Relaxed surfaces of Ta3Te2 (I4/mmm)

Miller indices refer to the conventional cell with roughly a = 3.5 Å, c = 19.0 Å. A slab's termination, or an adsorbate's site, needn't be the most stable one. Unless it was free, the lattice is the bulk crystal's, which may come from another functional.

A (112) slab (18 Ta and 12 Te atoms), relaxed in r2SCAN+D4:
30
Lattice="4.922 0 0 0 9.6518 0 0 0 28.3311" pbc="T T F"
Te 0 5.967 7.023
Ta 2.461 6.991 8.094
Te 0 1.523 8.412
Ta 0 8.374 8.452
Ta 2.461 0.096 8.839
Te 2.461 4.752 9.803
Ta 0 6.243 10.143
Ta 2.461 7.769 10.664
Ta 0 9.348 10.979
Te 2.461 1.151 11.447
Te 0 4.253 12.209
Ta 2.461 5.69 12.574
Ta 0 7.155 12.94
Ta 2.461 8.598 13.364
Te 0 0.375 13.766
Te 2.461 3.63 14.565
Ta 0 5.058 14.967
Ta 2.461 6.502 15.391
Ta 0 7.966 15.757
Te 2.461 9.403 16.122
Te 0 2.853 16.884
Ta 2.461 4.308 17.352
Ta 0 5.888 17.667
Ta 2.461 7.413 18.188
Te 0 8.904 18.528
Ta 0 3.908 19.492
Te 2.461 2.482 19.919
Ta 2.461 5.282 19.879
Ta 0 6.665 20.237
Te 2.461 7.689 21.308

A (114) slab (18 Ta and 12 Te atoms), relaxed in r2SCAN+D4:
30
Lattice="4.922 0 0 2.461 10.5512 0 0 0 28.5886" pbc="T T F"
Te 2.461 3.925 7.127
Ta 4.922 4.65 8.421
Ta 2.461 5.911 9.091
Te 4.922 2.077 9.573
Te 2.461 8.645 9.707
Ta 4.922 7.155 9.785
Ta 2.461 3.452 10.242
Ta 4.922 4.81 11.102
Te 2.461 1.033 11.792
Ta 2.461 6.27 11.781
Ta 4.922 2.348 12.481
Te 4.922 7.578 12.561
Ta 2.461 3.689 13.176
Ta 4.922 4.999 13.923
Te 2.461 10.436 13.939
Te 2.461 6.293 14.649
Ta 2.461 1.179 14.666
Ta 4.922 2.489 15.412
Te 4.922 9.151 16.027
Ta 2.461 3.83 16.107
Te 4.922 5.145 16.796
Ta 2.461 10.459 16.808
Ta 2.461 1.369 17.487
Ta 4.922 2.726 18.347
Ta 4.922 9.575 18.803
Te 2.461 8.085 18.881
Te 2.461 4.101 19.016
Ta 4.922 0.267 19.498
Ta 2.461 1.528 20.168
Te 4.922 2.253 21.461

A (116) slab (18 Ta and 12 Te atoms), relaxed in r2SCAN+D4 with the first 12 atoms held:
30
Lattice="4.922 0 0 0 11.9 0 0 0 28.2804" pbc="T T F"
Ta 0 2.379 12.168
Ta 2.461 10.418 12.252
Te 2.461 3.57 13.11
Te 2.461 7.701 13.24
Ta 0 11.585 13.175
Ta 2.461 0.852 14.098
Ta 0 8.891 14.182
Te 0 2.043 15.04
Ta 2.461 10.058 15.105
Te 0 6.174 15.17
Ta 0 11.225 16.029
Ta 2.461 7.364 16.112
Te 0 0.898 7.173
Ta 2.461 1.389 8.568
Te 2.461 10.572 9.313
Ta 0 2.523 9.442
Ta 0 11.829 10.193
Ta 2.461 3.641 10.317
Te 0 5.126 10.485
Ta 2.461 1.121 11.255
Te 0 9.215 11.344
Te 2.461 0.529 16.937
Ta 0 8.623 17.026
Te 2.461 4.617 17.795
Ta 0 6.103 17.963
Ta 2.461 9.814 18.087
Ta 2.461 7.221 18.838
Te 0 11.071 18.968
Ta 0 8.355 19.713
Te 2.461 8.845 21.108

A (116) slab (27 Ta and 18 Te atoms), relaxed in r2SCAN+D4 with the first 11 atoms held:
45
Lattice="4.922 0 0 0 11.9 0 0 0 34.0706" pbc="T T F"
Ta 2.461 10.058 15.105
Te 0 6.174 15.17
Ta 0 11.225 16.029
Ta 2.461 7.364 16.112
Te 2.461 0.516 16.97
Ta 0 8.532 17.035
Te 2.461 4.647 17.1
Ta 0 5.838 18.042
Ta 2.461 9.699 17.959
Te 0 10.889 18.9
Ta 2.461 7.005 18.965
Te 0 1.028 7.241
Ta 2.461 1.505 8.649
Te 2.461 10.665 9.319
Ta 0 2.636 9.525
Ta 0 0.008 10.222
Ta 2.461 3.73 10.435
Te 0 5.221 10.611
Ta 2.461 1.188 11.314
Te 0 9.251 11.33
Ta 0 2.521 12.23
Ta 2.461 10.404 12.237
Ta 0 11.621 13.146
Te 2.461 3.669 13.243
Te 2.461 7.701 13.23
Ta 2.461 0.88 14.121
Ta 0 8.895 14.199
Te 0 2.028 15.052
Te 0 3.135 19.019
Ta 2.461 4.283 19.95
Ta 0 8.168 19.871
Te 2.461 1.494 20.827
Te 2.461 9.363 20.84
Ta 0 5.442 20.924
Ta 0 2.642 21.841
Ta 2.461 6.659 21.834
Te 0 7.812 22.74
Ta 2.461 3.976 22.757
Te 0 11.842 23.46
Ta 2.461 1.433 23.635
Ta 0 5.155 23.848
Ta 0 2.527 24.546
Te 2.461 6.398 24.752
Ta 2.461 3.658 25.421
Te 0 4.135 26.829

A (110) slab (18 Ta and 12 Te atoms), relaxed in r2SCAN+D4:
30
Lattice="4.922 0 0 -2.461 9.3328 0 0 0 27.2049" pbc="T T F"
Te 0 2.698 6.932
Te 2.461 6.634 6.932
Ta 0 0 7.684
Ta 2.461 1.43 7.7
Ta 0 7.903 7.7
Ta 0 1.608 9.873
Te 2.461 3.132 9.935
Te 0 6.201 9.935
Ta 2.461 7.725 9.873
Ta 2.461 0 9.976
Ta 0 0 12.333
Ta 2.461 1.506 12.362
Te 0 2.989 12.388
Te 2.461 6.344 12.388
Ta 0 7.827 12.362
Ta 0 1.506 14.843
Te 2.461 2.989 14.817
Te 0 6.344 14.817
Ta 2.461 7.827 14.843
Ta 2.461 0 14.872
Ta 0 0 17.229
Ta 2.461 1.608 17.332
Te 0 3.132 17.269
Te 2.461 6.201 17.269
Ta 0 7.725 17.332
Ta 2.461 0 19.521
Ta 0 1.43 19.505
Ta 2.461 7.903 19.505
Te 2.461 2.698 20.273
Te 0 6.634 20.273

A (102) slab (21 Ta and 14 Te atoms), relaxed in r2SCAN+D4:
35
Lattice="3.4804 0 0 0 19.9213 0 0 0 25.8433" pbc="T T F"
Te 0 19.916 6.312
Ta 1.74 18.071 7.689
Ta 1.74 9.338 8.492
Te 0 15.934 8.536
Ta 1.74 0.513 8.551
Te 1.74 12.141 8.814
Ta 0 7.448 9.3
Ta 0 18.628 9.821
Te 1.74 5.372 10.111
Ta 0 10.402 10.246
Te 0 1.591 10.574
Ta 1.74 16.583 10.798
Ta 1.74 8.187 11.376
Te 0 14.56 11.845
Ta 1.74 19.549 11.889
Ta 0 6.04 12.382
Te 1.74 11.031 12.468
Ta 0 17.489 12.922
Te 1.74 4.026 13.375
Ta 0 9.017 13.461
Te 0 0.496 13.999
Ta 1.74 15.429 13.954
Ta 1.74 6.869 14.467
Ta 1.74 18.395 15.045
Te 0 13.466 15.269
Ta 0 4.655 15.597
Te 1.74 9.685 15.732
Ta 0 16.351 16.023
Ta 0 7.609 16.543
Te 1.74 2.916 17.03
Ta 1.74 14.544 17.292
Te 0 19.044 17.308
Ta 1.74 5.719 17.352
Ta 1.74 16.907 18.154
Te 0 15.062 19.531

A (105) slab (18 Ta and 12 Te atoms), relaxed in r2SCAN+D4 with the first 15 atoms held:
30
Lattice="3.4804 0 0 -1.7402 12.7596 0 0 0 29.9159" pbc="T T F"
Te 1.74 12.585 12.045
Ta 0 10.288 12.283
Ta 1.74 8.013 12.541
Ta 0 5.738 12.799
Te 1.74 3.441 13.037
Te 1.74 10.212 14.591
Ta 0 7.915 14.829
Ta 1.74 5.64 15.087
Ta 0 3.365 15.345
Te 1.74 1.068 15.583
Te 1.74 7.838 17.137
Ta 0 5.542 17.375
Ta 1.74 3.266 17.633
Ta 0 0.991 17.891
Te 0 11.454 18.128
Ta 1.74 12.469 7.73
Ta 0 10.408 7.814
Te 1.74 8.184 7.877
Te 0 2.19 9.101
Ta 1.74 0.025 9.765
Ta 1.74 10.351 10.02
Ta 0 8.047 10.265
Te 1.74 5.786 10.482
Te 1.74 5.511 19.731
Ta 0 3.269 19.974
Ta 1.74 0.994 20.082
Ta 1.74 11.585 20.459
Ta 0 0.631 22.232
Te 1.74 2.955 22.304
Te 0 11.136 22.704

A (103) slab (30 Ta and 20 Te atoms), relaxed in r2SCAN+D4:
50
Lattice="3.4804 0 0 0 21.3874 0 0 0 30.0872" pbc="T T F"
Te 1.74 10.76 7.381
Ta 0 21.249 7.868
Ta 0 8.714 8.437
Ta 1.74 19.262 8.418
Te 0 2.588 8.616
Te 1.74 6.465 8.929
Te 0 17.11 8.984
Ta 0 10.911 9.67
Ta 1.74 0.641 9.776
Ta 1.74 8.924 10.627
Ta 0 19.722 10.571
Ta 0 6.751 11.252
Ta 1.74 17.513 11.346
Te 1.74 11.651 11.843
Te 0 0.991 12.046
Te 1.74 4.628 12.015
Te 0 15.358 12.073
Ta 0 9.515 12.805
Ta 1.74 20.202 12.773
Ta 1.74 7.311 13.499
Ta 0 17.995 13.533
Ta 0 5.188 14.29
Ta 1.74 15.827 14.364
Te 1.74 9.976 15.02
Te 0 20.593 15.02
Te 1.74 2.993 15.067
Te 0 13.61 15.067
Ta 0 7.758 15.723
Ta 1.74 18.398 15.798
Ta 1.74 5.591 16.555
Ta 0 16.274 16.588
Ta 0 3.384 17.314
Ta 1.74 14.071 17.282
Te 1.74 1.207 18.041
Te 1.74 8.227 18.014
Te 0 18.958 18.072
Te 0 11.934 18.244
Ta 0 6.073 18.741
Ta 1.74 16.835 18.835
Ta 1.74 3.863 19.517
Ta 0 14.662 19.46
Ta 0 1.557 20.312
Ta 1.74 12.674 20.417
Te 1.74 6.476 21.103
Te 0 17.121 21.158
Te 1.74 20.998 21.472
Ta 0 4.324 21.669
Ta 1.74 14.872 21.65
Ta 1.74 2.337 22.22
Te 0 12.825 22.706
